Relaxed structures from a DFT study of interstitial C at the Σ3 (112)[1-10] symmetric tilt grain boundary in fluorite CoSi2

They can include metastable forms and reference structures, such as a clean host or a free molecule. Learned potentials proposed many of the starting structures, and made any amorphous part.

A slab (1 C, 66 Co and 132 Si atoms), relaxed in r2SCAN with the first 27 atoms held:
199
Lattice="11.276 0 0 0 9.2068 0 0 0 36.63" pbc="T T F"
Si 0.942 2.056 15.955
Si 4.701 2.056 15.955
Si 8.459 2.056 15.955
Co 0.942 4.343 16.138
Co 4.701 4.343 16.138
Co 8.459 4.343 16.138
Si 0.942 6.712 16.061
Si 4.701 6.712 16.061
Si 8.459 6.712 16.061
Si 2.821 5.323 17.182
Si 6.58 5.323 17.182
Si 10.339 5.323 17.182
Co 2.821 7.716 17.198
Co 6.58 7.716 17.198
Co 10.339 7.716 17.198
Si 2.821 0.9 17.333
Si 6.58 0.9 17.333
Si 10.339 0.9 17.333
Si 0.942 2.677 18.299
Si 4.701 2.677 18.299
Si 8.459 2.677 18.299
Co 0.942 4.953 18.475
Co 4.701 4.953 18.475
Co 8.459 4.953 18.475
Si 0.942 7.269 18.515
Si 4.701 7.269 18.515
Si 8.459 7.269 18.515
Co 2.831 4.141 6.496
Co 6.59 4.141 6.496
Co 10.349 4.141 6.496
Si 2.828 6.376 6.549
Si 6.587 6.376 6.548
Si 10.346 6.376 6.549
Si 0.951 4.948 7.436
Si 4.71 4.949 7.436
Si 8.468 4.949 7.436
Co 0.949 7.262 7.412
Co 4.708 7.262 7.412
Co 8.466 7.262 7.412
Si 0.946 0.347 7.507
Si 4.705 0.347 7.507
Si 8.463 0.347 7.507
Co 2.826 1.195 8.455
Co 6.585 1.195 8.455
Co 10.344 1.195 8.455
Si 2.829 8.095 8.473
Si 6.587 8.095 8.473
Si 10.346 8.095 8.473
Si 2.823 3.446 8.587
Si 6.582 3.446 8.587
Si 10.341 3.446 8.587
Si 0.947 1.936 9.591
Si 4.706 1.936 9.59
Si 8.464 1.936 9.59
Co 0.946 4.243 9.636
Co 4.705 4.243 9.636
Co 8.463 4.243 9.636
Si 0.946 6.536 9.575
Si 4.704 6.536 9.575
Si 8.463 6.536 9.575
Si 2.825 0.433 10.634
Si 6.583 0.433 10.634
Si 10.342 0.433 10.635
Co 2.825 7.326 10.638
Co 6.584 7.326 10.638
Co 10.343 7.326 10.638
Si 2.826 5.024 10.681
Si 6.585 5.024 10.681
Si 10.343 5.024 10.681
Si 0.946 8.099 11.716
Si 4.705 8.099 11.716
Si 8.463 8.099 11.716
Co 0.945 1.18 11.766
Co 4.704 1.18 11.765
Co 8.463 1.18 11.765
Si 0.942 3.475 11.793
Si 4.701 3.475 11.793
Si 8.459 3.475 11.793
Si 2.821 6.552 12.812
Si 6.58 6.552 12.812
Si 10.338 6.551 12.813
Si 2.824 1.944 12.858
Si 6.583 1.944 12.858
Si 10.341 1.944 12.858
Co 2.822 4.245 12.864
Co 6.581 4.245 12.864
Co 10.339 4.245 12.864
Si 0.942 0.433 13.914
Si 4.701 0.433 13.914
Si 8.459 0.433 13.914
Si 0.943 5.035 13.927
Si 4.702 5.035 13.927
Si 8.46 5.035 13.927
Co 0.943 7.328 13.887
Co 4.701 7.328 13.887
Co 8.46 7.328 13.887
Si 2.823 8.107 14.909
Si 6.581 8.107 14.909
Si 10.34 8.107 14.909
Si 2.821 3.574 15.026
Si 6.58 3.574 15.026
Si 10.338 3.574 15.026
Co 2.822 1.181 15.096
Co 6.58 1.181 15.096
Co 10.339 1.181 15.097
Co 2.821 1.87 19.337
Co 6.581 1.866 19.334
Co 10.339 1.869 19.337
Si 2.819 8.74 19.431
Si 6.58 8.738 19.433
Si 10.34 8.739 19.429
Si 2.821 4.194 19.543
Si 6.58 4.189 19.536
Si 10.339 4.193 19.544
Si 0.942 1.149 20.532
Si 4.7 1.143 20.521
Si 8.461 1.142 20.524
Si 0.942 5.735 20.596
Si 4.698 5.731 20.594
Si 8.464 5.731 20.594
Co 0.942 8.072 20.59
Co 4.696 8.066 20.587
Co 8.463 8.066 20.586
Si 2.823 2.644 21.592
Si 6.585 2.639 21.585
Si 10.343 2.643 21.59
Co 2.817 4.963 21.681
Co 6.581 4.956 21.667
Co 10.343 4.961 21.681
Si 2.817 7.271 21.691
Si 6.58 7.261 21.67
Si 10.342 7.269 21.691
Co 0.945 1.905 22.693
Co 4.707 1.891 22.678
Co 8.461 1.891 22.682
Si 4.701 4.184 22.732
Si 8.46 4.183 22.73
Si 0.943 4.202 22.761
Si 0.94 8.805 22.766
Si 4.693 8.799 22.76
Si 8.466 8.799 22.756
Si 2.825 1.137 23.79
Si 6.582 1.129 23.788
Si 10.339 1.129 23.787
Si 2.817 5.734 23.847
Si 6.586 5.726 23.83
Si 10.346 5.733 23.847
Co 6.581 8.03 23.832
Co 2.81 8.039 23.869
Co 10.341 8.036 23.864
Si 4.72 2.648 24.863
Si 8.465 2.641 24.868
Si 0.954 2.661 24.885
Co 4.707 4.949 24.893
Co 8.465 4.937 24.898
Co 0.943 4.974 24.945
Si 4.701 7.248 24.905
Si 8.455 7.24 24.916
Si 0.934 7.282 24.985
Co 2.848 1.886 25.965
Co 6.594 1.867 25.974
Co 10.346 1.861 25.967
Si 2.832 4.189 25.982
Si 6.582 4.173 25.979
Si 10.339 4.167 25.985
Si 2.798 8.784 26.032
Si 6.581 8.768 25.983
Si 10.32 8.765 26.029
Si 4.711 1.139 27.046
Si 8.47 1.099 27.028
Si 0.979 1.173 27.047
Si 4.713 5.681 27.041
Si 0.92 5.743 27.107
Si 8.449 5.652 27.054
Co 4.701 8.005 27.1
Co 8.438 7.958 27.123
Co 0.9 8.099 27.206
Si 6.599 2.628 28.135
Si 10.36 2.619 28.128
Si 2.871 2.651 28.125
Co 2.835 4.945 28.146
Si 6.544 7.126 28.128
Si 2.851 7.174 28.129
Co 6.584 4.913 28.167
Co 10.322 4.885 28.159
Si 10.279 7.121 28.209
Si 0.963 4.117 29.096
Si 4.706 4.12 29.114
Si 8.452 4.056 29.125
Si 4.968 8.896 29.089
Si 8.014 8.855 29.071
Co 0.997 1.884 29.218
Co 8.507 1.751 29.263
Co 4.719 1.851 29.301
C 11.123 8.299 29.319
Si 1.601 8.733 29.393
Si 10.432 0.761 29.814
Si 6.596 1.314 30.297
Si 2.818 1.4 30.339

A slab (1 C, 66 Co and 132 Si atoms), relaxed in r2SCAN with the first 27 atoms held:
199
Lattice="11.276 0 0 0 9.2068 0 0 0 36.63" pbc="T T F"
Si 0.942 2.056 15.955
Si 4.701 2.056 15.955
Si 8.459 2.056 15.955
Co 0.942 4.343 16.138
Co 4.701 4.343 16.138
Co 8.459 4.343 16.138
Si 0.942 6.712 16.061
Si 4.701 6.712 16.061
Si 8.459 6.712 16.061
Si 2.821 5.323 17.182
Si 6.58 5.323 17.182
Si 10.339 5.323 17.182
Co 2.821 7.716 17.198
Co 6.58 7.716 17.198
Co 10.339 7.716 17.198
Si 2.821 0.9 17.333
Si 6.58 0.9 17.333
Si 10.339 0.9 17.333
Si 0.942 2.677 18.299
Si 4.701 2.677 18.299
Si 8.459 2.677 18.299
Co 0.942 4.953 18.475
Co 4.701 4.953 18.475
Co 8.459 4.953 18.475
Si 0.942 7.269 18.515
Si 4.701 7.269 18.515
Si 8.459 7.269 18.515
Co 2.831 4.14 6.496
Co 6.59 4.14 6.495
Co 10.348 4.14 6.496
Si 2.828 6.375 6.549
Si 6.587 6.375 6.548
Si 10.345 6.375 6.549
Si 0.951 4.948 7.435
Si 4.709 4.948 7.435
Si 8.468 4.948 7.435
Co 0.949 7.261 7.413
Co 4.707 7.261 7.412
Co 8.466 7.261 7.412
Si 0.946 0.346 7.508
Si 4.704 0.347 7.507
Si 8.463 0.347 7.507
Co 2.826 1.194 8.455
Co 6.585 1.195 8.454
Co 10.343 1.194 8.455
Si 2.828 8.094 8.473
Si 6.587 8.094 8.473
Si 10.345 8.094 8.473
Si 2.823 3.445 8.587
Si 6.582 3.445 8.587
Si 10.34 3.445 8.587
Si 0.947 1.936 9.59
Si 4.705 1.936 9.59
Si 8.464 1.936 9.59
Co 0.946 4.243 9.636
Co 4.704 4.243 9.636
Co 8.463 4.243 9.636
Si 0.945 6.535 9.575
Si 4.704 6.535 9.575
Si 8.462 6.535 9.575
Si 2.824 0.433 10.635
Si 6.583 0.433 10.634
Si 10.341 0.433 10.634
Co 2.825 7.326 10.638
Co 6.584 7.326 10.638
Co 10.342 7.326 10.638
Si 2.826 5.024 10.681
Si 6.584 5.024 10.681
Si 10.343 5.024 10.681
Si 0.946 8.099 11.716
Si 4.705 8.099 11.716
Si 8.463 8.099 11.716
Co 0.945 1.18 11.765
Co 4.704 1.18 11.765
Co 8.462 1.18 11.765
Si 0.942 3.475 11.793
Si 4.7 3.475 11.793
Si 8.459 3.475 11.793
Si 2.821 6.552 12.812
Si 6.579 6.552 12.812
Si 10.338 6.552 12.812
Si 2.824 1.944 12.858
Si 6.582 1.944 12.858
Si 10.341 1.944 12.858
Co 2.822 4.245 12.864
Co 6.58 4.245 12.864
Co 10.339 4.245 12.864
Si 0.942 0.433 13.914
Si 4.7 0.433 13.914
Si 8.459 0.434 13.914
Si 0.943 5.035 13.927
Si 4.702 5.035 13.927
Si 8.46 5.035 13.927
Co 0.942 7.329 13.887
Co 4.701 7.329 13.887
Co 8.459 7.329 13.887
Si 2.822 8.108 14.91
Si 6.581 8.108 14.909
Si 10.34 8.108 14.91
Si 2.821 3.575 15.026
Si 6.58 3.574 15.026
Si 10.338 3.575 15.026
Co 2.822 1.181 15.096
Co 6.58 1.181 15.096
Co 10.339 1.181 15.096
Co 2.822 1.869 19.339
Co 6.58 1.87 19.337
Co 10.337 1.869 19.339
Si 2.821 8.741 19.429
Si 6.58 8.743 19.431
Si 10.339 8.741 19.428
Si 2.821 4.192 19.543
Si 6.58 4.194 19.543
Si 10.338 4.192 19.544
Si 0.942 1.149 20.53
Si 4.703 1.149 20.535
Si 8.457 1.149 20.535
Si 0.943 5.732 20.596
Si 4.699 5.732 20.594
Si 8.462 5.732 20.594
Co 0.941 8.071 20.581
Co 4.7 8.07 20.584
Co 8.46 8.07 20.585
Si 2.826 2.641 21.597
Si 6.581 2.648 21.591
Si 10.335 2.642 21.597
Co 2.82 4.956 21.679
Co 6.58 4.965 21.675
Co 10.339 4.957 21.68
Si 2.819 7.264 21.674
Si 6.58 7.269 21.674
Si 10.34 7.265 21.676
Co 0.942 1.9 22.695
Co 4.712 1.904 22.7
Co 8.449 1.904 22.699
Si 4.702 4.197 22.749
Si 8.456 4.198 22.75
Si 0.941 4.198 22.756
Si 0.943 8.807 22.751
Si 4.7 8.812 22.753
Si 8.463 8.812 22.754
Si 2.825 1.137 23.795
Si 10.333 1.138 23.795
Si 6.58 1.152 23.843
Si 2.827 5.733 23.841
Si 6.583 5.745 23.837
Si 10.339 5.734 23.842
Co 2.819 8.038 23.831
Co 10.342 8.039 23.834
Co 6.581 8.054 23.83
Si 0.945 2.66 24.89
Si 4.73 2.659 24.893
Si 8.435 2.66 24.892
Co 0.946 4.964 24.924
Co 4.714 4.955 24.915
Co 8.452 4.956 24.916
Si 0.943 7.264 24.919
Si 4.702 7.258 24.899
Si 8.458 7.259 24.902
Co 2.852 1.89 25.965
Co 10.312 1.891 25.964
Si 2.833 4.206 26.003
Si 6.583 4.207 26.03
Si 10.332 4.207 26.002
Si 2.83 8.786 25.993
Si 6.582 8.795 26
Si 10.333 8.787 25.996
Co 6.582 1.896 26.066
Si 0.942 1.15 27
Si 4.688 1.147 27.13
Si 8.475 1.149 27.129
Si 0.946 5.742 27.074
Si 4.736 5.741 27.06
Si 8.433 5.74 27.061
Co 0.943 8.046 27.101
Co 4.717 8.041 27.057
Co 8.443 8.041 27.063
Si 2.845 2.695 28.107
Si 10.325 2.696 28.106
Si 6.583 2.655 28.224
Co 2.868 5.004 28.163
Co 6.583 4.959 28.219
Co 10.301 5.005 28.163
Si 2.861 7.257 28.255
Si 6.577 7.252 28.253
Si 10.302 7.257 28.253
Co 0.947 1.984 29.081
Si 0.947 4.182 29.051
Si 4.675 8.788 29.148
Si 8.499 8.794 29.148
Si 4.697 4.117 29.167
Si 8.47 4.119 29.166
Si 0.949 8.694 29.16
Co 4.635 1.795 29.44
Co 8.536 1.8 29.439
Si 6.586 1.204 30.257
Si 2.631 1.426 30.418
Si 10.538 1.424 30.417
C 0.946 0.581 30.615

A slab (66 Co and 132 Si atoms), relaxed in r2SCAN with the first 27 atoms held:
198
Lattice="11.276 0 0 0 9.2068 0 0 0 36.63" pbc="T T F"
Si 0.942 2.056 15.955
Si 4.701 2.056 15.955
Si 8.459 2.056 15.955
Co 0.942 4.343 16.138
Co 4.701 4.343 16.138
Co 8.459 4.343 16.138
Si 0.942 6.712 16.061
Si 4.701 6.712 16.061
Si 8.459 6.712 16.061
Si 2.821 5.323 17.182
Si 6.58 5.323 17.182
Si 10.339 5.323 17.182
Co 2.821 7.716 17.198
Co 6.58 7.716 17.198
Co 10.339 7.716 17.198
Si 2.821 0.9 17.333
Si 6.58 0.9 17.333
Si 10.339 0.9 17.333
Si 0.942 2.677 18.299
Si 4.701 2.677 18.299
Si 8.459 2.677 18.299
Co 0.942 4.953 18.475
Co 4.701 4.953 18.475
Co 8.459 4.953 18.475
Si 0.942 7.269 18.515
Si 4.701 7.269 18.515
Si 8.459 7.269 18.515
Co 2.856 4.21 6.487
Co 10.333 4.162 6.499
Si 10.388 6.395 6.529
Si 6.54 6.535 6.526
Si 2.798 6.451 6.55
Co 8.458 7.258 7.324
Si 8.457 0.355 7.353
Si 0.954 4.981 7.428
Si 4.708 5.025 7.429
Si 8.445 4.991 7.376
Co 0.934 7.3 7.444
Co 4.693 7.309 7.416
Si 0.946 0.36 7.548
Si 4.702 0.369 7.539
Co 8.462 2.702 7.571
Si 6.514 3.464 8.435
Co 2.826 1.219 8.478
Co 6.613 1.207 8.457
Co 10.318 1.216 8.454
Si 2.822 8.116 8.495
Si 6.603 8.12 8.48
Si 10.31 8.116 8.459
Si 2.815 3.466 8.574
Si 10.407 3.478 8.587
Si 8.457 6.539 9.536
Si 0.94 1.938 9.6
Si 4.721 1.938 9.595
Co 8.437 4.231 9.567
Co 0.955 4.26 9.64
Co 4.738 4.253 9.582
Si 0.938 6.551 9.587
Si 4.706 6.558 9.574
Si 8.461 1.922 9.702
Si 2.823 0.436 10.648
Si 6.575 0.43 10.643
Si 10.347 0.427 10.636
Co 2.829 7.326 10.649
Co 6.595 7.328 10.636
Co 10.318 7.326 10.624
Si 2.854 5.024 10.67
Si 6.602 5.024 10.674
Si 10.312 5.022 10.666
Si 0.936 8.094 11.711
Si 4.711 8.1 11.72
Si 8.459 8.094 11.729
Co 0.939 1.181 11.769
Co 4.705 1.185 11.768
Co 8.462 1.173 11.79
Si 0.944 3.477 11.787
Si 4.703 3.485 11.758
Si 8.454 3.497 11.765
Co 10.334 4.245 12.85
Si 2.82 6.548 12.815
Si 6.58 6.551 12.807
Si 10.338 6.552 12.803
Si 2.824 1.944 12.859
Si 6.58 1.946 12.869
Si 10.34 1.945 12.87
Co 2.829 4.245 12.852
Co 6.579 4.246 12.854
Si 0.942 0.431 13.915
Si 4.7 0.433 13.914
Si 8.459 0.427 13.93
Si 0.942 5.031 13.92
Si 4.704 5.035 13.924
Si 8.457 5.034 13.924
Co 0.94 7.325 13.885
Co 4.7 7.327 13.887
Co 8.461 7.322 13.889
Si 2.821 8.107 14.908
Si 6.58 8.104 14.908
Si 10.34 8.105 14.909
Si 2.822 3.575 15.02
Si 6.579 3.573 15.022
Si 10.338 3.575 15.021
Co 2.821 1.18 15.097
Co 6.58 1.178 15.102
Co 10.34 1.178 15.101
Co 2.821 1.869 19.337
Co 6.58 1.869 19.337
Co 10.338 1.869 19.336
Si 2.821 8.741 19.43
Si 6.58 8.741 19.43
Si 10.339 8.741 19.431
Si 2.821 4.192 19.542
Si 6.58 4.192 19.542
Si 10.338 4.192 19.542
Si 0.942 1.147 20.529
Si 4.7 1.147 20.529
Si 8.459 1.147 20.529
Si 0.942 5.734 20.593
Si 4.701 5.734 20.593
Si 8.46 5.734 20.593
Co 0.942 8.07 20.587
Co 4.7 8.07 20.587
Co 8.459 8.07 20.587
Si 2.822 2.645 21.592
Si 6.581 2.645 21.592
Si 10.339 2.645 21.592
Co 2.821 4.964 21.676
Co 6.58 4.964 21.676
Co 10.338 4.964 21.675
Si 2.821 7.269 21.681
Si 6.579 7.269 21.681
Si 10.338 7.269 21.681
Co 0.942 1.901 22.688
Co 4.701 1.901 22.688
Co 8.46 1.901 22.688
Si 0.941 4.193 22.744
Si 4.699 4.193 22.744
Si 8.458 4.193 22.744
Si 0.943 8.809 22.756
Si 4.701 8.809 22.756
Si 8.46 8.809 22.756
Si 2.82 1.143 23.799
Si 6.579 1.143 23.799
Si 10.338 1.143 23.799
Si 2.824 5.734 23.842
Si 6.582 5.734 23.842
Si 10.341 5.734 23.842
Co 2.821 8.044 23.846
Co 6.58 8.044 23.846
Co 10.338 8.044 23.846
Si 0.944 2.656 24.879
Si 4.702 2.656 24.879
Si 8.461 2.656 24.879
Co 0.945 4.951 24.911
Co 4.703 4.951 24.911
Co 8.462 4.951 24.91
Si 0.941 7.253 24.913
Si 4.7 7.253 24.913
Si 8.459 7.253 24.913
Co 2.823 1.887 25.983
Co 6.582 1.887 25.983
Co 10.34 1.887 25.983
Si 2.823 4.197 26.006
Si 6.582 4.197 26.006
Si 10.341 4.197 26.006
Si 2.821 8.79 26.012
Si 6.58 8.79 26.011
Si 10.339 8.79 26.011
Si 0.943 1.137 27.055
Si 4.701 1.137 27.055
Si 8.46 1.137 27.055
Si 0.946 5.714 27.058
Si 4.705 5.714 27.058
Si 8.463 5.714 27.058
Co 0.94 8.016 27.099
Co 4.699 8.016 27.098
Co 8.457 8.016 27.098
Si 2.825 2.679 28.141
Si 6.584 2.679 28.141
Si 10.343 2.679 28.141
Co 2.825 4.986 28.183
Co 6.584 4.986 28.183
Co 10.343 4.986 28.183
Si 2.819 7.227 28.188
Si 6.578 7.227 28.188
Si 10.336 7.227 28.188
Si 0.946 4.137 29.139
Si 4.704 4.137 29.139
Si 8.463 4.136 29.139
Si 0.949 8.849 29.145
Si 4.708 8.849 29.145
Si 8.467 8.849 29.145
Co 0.947 1.87 29.246
Co 4.706 1.87 29.246
Co 8.464 1.869 29.246
Si 2.827 1.104 30.135
Si 6.586 1.104 30.135
Si 10.345 1.104 30.135

A slab (66 Co and 132 Si atoms), relaxed in r2SCAN with the first 27 atoms held:
198
Lattice="11.276 0 0 0 9.2068 0 0 0 36.63" pbc="T T F"
Si 0.942 2.056 15.955
Si 4.701 2.056 15.955
Si 8.459 2.056 15.955
Co 0.942 4.343 16.138
Co 4.701 4.343 16.138
Co 8.459 4.343 16.138
Si 0.942 6.712 16.061
Si 4.701 6.712 16.061
Si 8.459 6.712 16.061
Si 2.821 5.323 17.182
Si 6.58 5.323 17.182
Si 10.339 5.323 17.182
Co 2.821 7.716 17.198
Co 6.58 7.716 17.198
Co 10.339 7.716 17.198
Si 2.821 0.9 17.333
Si 6.58 0.9 17.333
Si 10.339 0.9 17.333
Si 0.942 2.677 18.299
Si 4.701 2.677 18.299
Si 8.459 2.677 18.299
Co 0.942 4.953 18.475
Co 4.701 4.953 18.475
Co 8.459 4.953 18.475
Si 0.942 7.269 18.515
Si 4.701 7.269 18.515
Si 8.459 7.269 18.515
Co 2.831 4.138 6.496
Co 6.59 4.138 6.496
Co 10.348 4.138 6.496
Si 2.828 6.374 6.549
Si 6.587 6.374 6.549
Si 10.345 6.374 6.549
Si 0.951 4.946 7.435
Si 4.709 4.946 7.435
Si 8.468 4.946 7.435
Co 0.949 7.26 7.412
Co 4.707 7.26 7.412
Co 8.466 7.26 7.412
Si 0.946 0.345 7.507
Si 4.704 0.345 7.507
Si 8.463 0.345 7.507
Co 2.826 1.193 8.454
Co 6.584 1.194 8.454
Co 10.343 1.193 8.454
Si 2.828 8.093 8.473
Si 6.587 8.093 8.473
Si 10.345 8.093 8.473
Si 2.823 3.444 8.587
Si 6.582 3.444 8.587
Si 10.34 3.444 8.587
Si 0.947 1.935 9.59
Si 4.705 1.935 9.59
Si 8.464 1.935 9.59
Co 0.945 4.242 9.636
Co 4.704 4.242 9.636
Co 8.463 4.242 9.636
Si 0.945 6.534 9.575
Si 4.704 6.535 9.575
Si 8.462 6.535 9.575
Si 2.824 0.432 10.634
Si 6.583 0.432 10.634
Si 10.341 0.432 10.634
Co 2.825 7.325 10.638
Co 6.583 7.325 10.638
Co 10.342 7.325 10.638
Si 2.825 5.023 10.681
Si 6.584 5.023 10.68
Si 10.343 5.023 10.68
Si 0.946 8.098 11.716
Si 4.704 8.098 11.716
Si 8.463 8.098 11.716
Co 0.945 1.179 11.765
Co 4.704 1.179 11.765
Co 8.462 1.179 11.765
Si 0.942 3.474 11.793
Si 4.7 3.474 11.793
Si 8.459 3.474 11.793
Si 2.821 6.551 12.812
Si 6.579 6.551 12.812
Si 10.338 6.551 12.812
Si 2.824 1.943 12.858
Si 6.582 1.943 12.858
Si 10.341 1.943 12.858
Co 2.822 4.245 12.864
Co 6.58 4.245 12.864
Co 10.339 4.245 12.864
Si 0.942 0.433 13.914
Si 4.7 0.433 13.914
Si 8.459 0.433 13.914
Si 0.943 5.035 13.927
Si 4.702 5.035 13.927
Si 8.46 5.035 13.927
Co 0.942 7.328 13.887
Co 4.7 7.328 13.887
Co 8.459 7.328 13.887
Si 2.822 8.107 14.909
Si 6.581 8.107 14.909
Si 10.339 8.107 14.909
Si 2.821 3.574 15.026
Si 6.58 3.574 15.025
Si 10.338 3.574 15.026
Co 2.822 1.181 15.096
Co 6.58 1.181 15.096
Co 10.339 1.181 15.096
Co 2.821 1.869 19.336
Co 6.58 1.869 19.336
Co 10.339 1.869 19.336
Si 2.821 8.74 19.431
Si 6.58 8.74 19.431
Si 10.339 8.74 19.431
Si 2.821 4.192 19.542
Si 6.58 4.192 19.542
Si 10.338 4.192 19.542
Si 0.942 1.146 20.529
Si 4.701 1.146 20.529
Si 8.459 1.146 20.529
Si 0.942 5.733 20.593
Si 4.701 5.733 20.593
Si 8.459 5.733 20.593
Co 0.942 8.069 20.587
Co 4.7 8.069 20.587
Co 8.459 8.069 20.587
Si 2.822 2.644 21.592
Si 6.581 2.644 21.593
Si 10.339 2.644 21.592
Co 2.821 4.963 21.676
Co 6.58 4.962 21.676
Co 10.338 4.962 21.676
Si 2.821 7.268 21.682
Si 6.58 7.268 21.681
Si 10.338 7.268 21.681
Co 0.942 1.899 22.688
Co 4.701 1.899 22.688
Co 8.46 1.898 22.688
Si 0.941 4.192 22.745
Si 4.699 4.191 22.745
Si 8.458 4.191 22.745
Si 0.943 8.807 22.757
Si 4.701 8.807 22.757
Si 8.46 8.807 22.757
Si 2.82 1.141 23.799
Si 6.579 1.141 23.799
Si 10.338 1.141 23.799
Si 2.824 5.731 23.842
Si 6.582 5.731 23.842
Si 10.341 5.731 23.842
Co 2.821 8.042 23.847
Co 6.58 8.042 23.846
Co 10.339 8.042 23.846
Si 0.944 2.653 24.879
Si 4.702 2.653 24.879
Si 8.461 2.653 24.879
Co 0.945 4.948 24.911
Co 4.703 4.948 24.911
Co 8.462 4.948 24.911
Si 8.459 7.25 24.912
Si 0.941 7.25 24.914
Si 4.7 7.25 24.913
Co 2.823 1.883 25.984
Co 6.581 1.884 25.983
Co 10.341 1.884 25.983
Si 2.823 4.193 26.006
Si 6.582 4.194 26.007
Si 10.341 4.194 26.007
Si 2.821 8.787 26.013
Si 6.58 8.787 26.012
Si 10.339 8.787 26.012
Si 0.943 1.134 27.056
Si 4.702 1.134 27.056
Si 8.46 1.134 27.055
Si 0.946 5.71 27.059
Si 4.705 5.71 27.059
Si 8.463 5.711 27.058
Co 0.94 8.012 27.1
Co 4.699 8.012 27.1
Co 8.457 8.012 27.097
Si 2.825 2.675 28.142
Si 6.584 2.676 28.142
Si 10.343 2.676 28.142
Co 2.825 4.981 28.184
Co 6.584 4.982 28.184
Co 10.342 4.982 28.184
Si 2.819 7.223 28.188
Si 6.579 7.224 28.188
Si 10.335 7.224 28.188
Si 0.945 4.133 29.14
Si 4.705 4.133 29.139
Si 8.463 4.133 29.139
Si 0.951 8.847 29.146
Si 4.707 8.846 29.146
Si 8.467 8.844 29.145
Co 0.947 1.866 29.247
Co 4.706 1.866 29.247
Co 8.464 1.865 29.245
Si 2.827 1.104 30.138
Si 6.586 1.099 30.134
Si 10.343 1.099 30.135
